Relaxed surfaces of TmCoC2 (Amm2)

Miller indices refer to the conventional cell with roughly a = 3.5 Å, b = 4.5 Å, c = 5.9 Å. A slab's termination, or an adsorbate's site, needn't be the most stable one. Unless it was free, the lattice is the bulk crystal's, which may come from another functional.

A (100) slab with H added as an adsorbate (C24Co12HTm12), relaxed in RPBE with the first 34 atoms held:
49
Lattice="4.509 5.9907 0 -4.509 5.9907 0 0 0 25.8741" pbc="T T F"
Tm 0 5.988 6.734
Tm 0 11.979 6.734
C -0.694 4.14 8.141
C 0.694 4.14 8.141
Co -2.255 5.292 8.108
Co 2.255 5.292 8.108
C -0.694 10.131 8.141
C 0.694 10.131 8.141
Co 0 2.297 8.178
C -2.943 7.157 8.16
C -1.566 7.157 8.16
C 1.566 7.157 8.16
C 2.943 7.157 8.16
Co 0 8.288 8.178
Tm -2.255 3 9.8
Tm 2.255 3 9.8
Tm 0 0.01 10.027
Tm 0 6 10.027
Co 0 2.294 11.696
C -0.693 4.153 11.675
C 0.693 4.153 11.675
Co -2.255 5.289 11.679
Co 2.255 5.289 11.679
C -2.947 7.149 11.699
C -1.562 7.149 11.699
C 1.562 7.149 11.699
C 2.947 7.149 11.699
Co 0 8.285 11.696
C -0.693 10.144 11.675
C 0.693 10.144 11.675
Tm -2.255 3.005 13.347
Tm 2.255 3.005 13.347
Tm 0 0.005 13.574
Tm 0 5.995 13.574
Co 0 8.291 15.048
C -0.688 10.169 15.114
C 0.688 10.169 15.114
Co -2.252 5.283 15.203
Co 2.252 5.283 15.203
C -1.554 7.132 15.169
C 1.554 7.132 15.169
C -0.691 4.128 15.313
C 0.691 4.127 15.313
C -2.93 7.163 15.284
C 2.93 7.163 15.283
Co 0 2.276 15.371
Tm -1.967 8.985 16.703
Tm 1.966 8.985 16.703
H 0 8.985 18.003

A (100) slab with H added as an adsorbate (C24Co12HTm12), relaxed in RPBE with the first 34 atoms held:
49
Lattice="4.509 5.9907 0 -4.509 5.9907 0 0 0 25.8741" pbc="T T F"
Tm 0 5.988 6.734
Tm 0 11.979 6.734
C -0.694 4.14 8.141
C 0.694 4.14 8.141
Co -2.255 5.292 8.108
Co 2.255 5.292 8.108
C -0.694 10.131 8.141
C 0.694 10.131 8.141
Co 0 2.297 8.178
C -2.943 7.157 8.16
C -1.566 7.157 8.16
C 1.566 7.157 8.16
C 2.943 7.157 8.16
Co 0 8.288 8.178
Tm -2.255 3 9.8
Tm 2.255 3 9.8
Tm 0 0.01 10.027
Tm 0 6 10.027
Co 0 2.294 11.696
C -0.693 4.153 11.675
C 0.693 4.153 11.675
Co -2.255 5.289 11.679
Co 2.255 5.289 11.679
C -2.947 7.149 11.699
C -1.562 7.149 11.699
C 1.562 7.149 11.699
C 2.947 7.149 11.699
Co 0 8.285 11.696
C -0.693 10.144 11.675
C 0.693 10.144 11.675
Tm -2.255 3.005 13.347
Tm 2.255 3.005 13.347
Tm 0 0.005 13.574
Tm 0 5.995 13.574
Co 2.255 5.293 15.145
Co -0.012 2.301 15.224
C -0.69 4.164 15.228
C 0.689 4.155 15.188
Co -2.255 5.294 15.204
C 1.56 7.136 15.229
C 2.949 7.135 15.228
C -2.944 7.154 15.201
C -1.566 7.155 15.203
Co 0.011 8.291 15.229
C -0.689 10.145 15.191
C 0.69 10.154 15.23
Tm 2.257 8.981 16.637
Tm 2.248 3.01 16.736
H 2.231 3.081 18.771

A (100) slab with NH2 added as an adsorbate (C24Co12H2NTm12), relaxed in RPBE with the first 34 atoms held:
51
Lattice="4.509 5.9907 0 -4.509 5.9907 0 0 0 25.8741" pbc="T T F"
Tm 0 5.988 6.734
Tm 0 11.979 6.734
C -0.694 4.14 8.141
C 0.694 4.14 8.141
Co -2.255 5.292 8.108
Co 2.255 5.292 8.108
C -0.694 10.131 8.141
C 0.694 10.131 8.141
Co 0 2.297 8.178
C -2.943 7.157 8.16
C -1.566 7.157 8.16
C 1.566 7.157 8.16
C 2.943 7.157 8.16
Co 0 8.288 8.178
Tm -2.255 3 9.8
Tm 2.255 3 9.8
Tm 0 0.01 10.027
Tm 0 6 10.027
Co 0 2.294 11.696
C -0.693 4.153 11.675
C 0.693 4.153 11.675
Co -2.255 5.289 11.679
Co 2.255 5.289 11.679
C -2.947 7.149 11.699
C -1.562 7.149 11.699
C 1.562 7.149 11.699
C 2.947 7.149 11.699
Co 0 8.285 11.696
C -0.693 10.144 11.675
C 0.693 10.144 11.675
Tm -2.255 3.005 13.347
Tm 2.255 3.005 13.347
Tm 0 0.005 13.574
Tm 0 5.995 13.574
Co 0 8.291 15.034
C -0.688 10.168 15.109
C 0.688 10.168 15.109
Co -2.253 5.284 15.205
Co 2.253 5.284 15.205
C -1.553 7.132 15.166
C 1.552 7.132 15.167
C -0.691 4.126 15.314
C 0.691 4.125 15.314
C -2.928 7.166 15.286
C 2.928 7.166 15.286
Co 0 2.275 15.376
Tm -1.948 8.989 16.711
Tm 1.948 8.989 16.711
N -0.001 9.049 18.272
H -0.002 8.27 18.945
H 0.003 9.884 18.876

A (100) slab with NH2 added as an adsorbate (C24Co12H2NTm12), relaxed in RPBE with the first 34 atoms held:
51
Lattice="4.509 5.9907 0 -4.509 5.9907 0 0 0 25.8741" pbc="T T F"
Tm 0 5.988 6.734
Tm 0 11.979 6.734
C -0.694 4.14 8.141
C 0.694 4.14 8.141
Co -2.255 5.292 8.108
Co 2.255 5.292 8.108
C -0.694 10.131 8.141
C 0.694 10.131 8.141
Co 0 2.297 8.178
C -2.943 7.157 8.16
C -1.566 7.157 8.16
C 1.566 7.157 8.16
C 2.943 7.157 8.16
Co 0 8.288 8.178
Tm -2.255 3 9.8
Tm 2.255 3 9.8
Tm 0 0.01 10.027
Tm 0 6 10.027
Co 0 2.294 11.696
C -0.693 4.153 11.675
C 0.693 4.153 11.675
Co -2.255 5.289 11.679
Co 2.255 5.289 11.679
C -2.947 7.149 11.699
C -1.562 7.149 11.699
C 1.562 7.149 11.699
C 2.947 7.149 11.699
Co 0 8.285 11.696
C -0.693 10.144 11.675
C 0.693 10.144 11.675
Tm -2.255 3.005 13.347
Tm 2.255 3.005 13.347
Tm 0 0.005 13.574
Tm 0 5.995 13.574
Co -2.255 5.29 15.15
Co 0.014 2.301 15.221
C -0.689 4.153 15.188
C 0.689 4.166 15.226
Co 2.255 5.299 15.206
C -2.95 7.132 15.232
C -1.559 7.132 15.232
C 1.565 7.16 15.204
C 2.944 7.16 15.204
Co -0.014 8.291 15.221
C 0.689 10.143 15.188
C -0.689 10.156 15.226
Tm -2.255 8.983 16.627
Tm -2.255 3.019 16.76
N -2.255 3.122 18.946
H -2.255 3.967 19.522
H 2.255 8.338 19.614
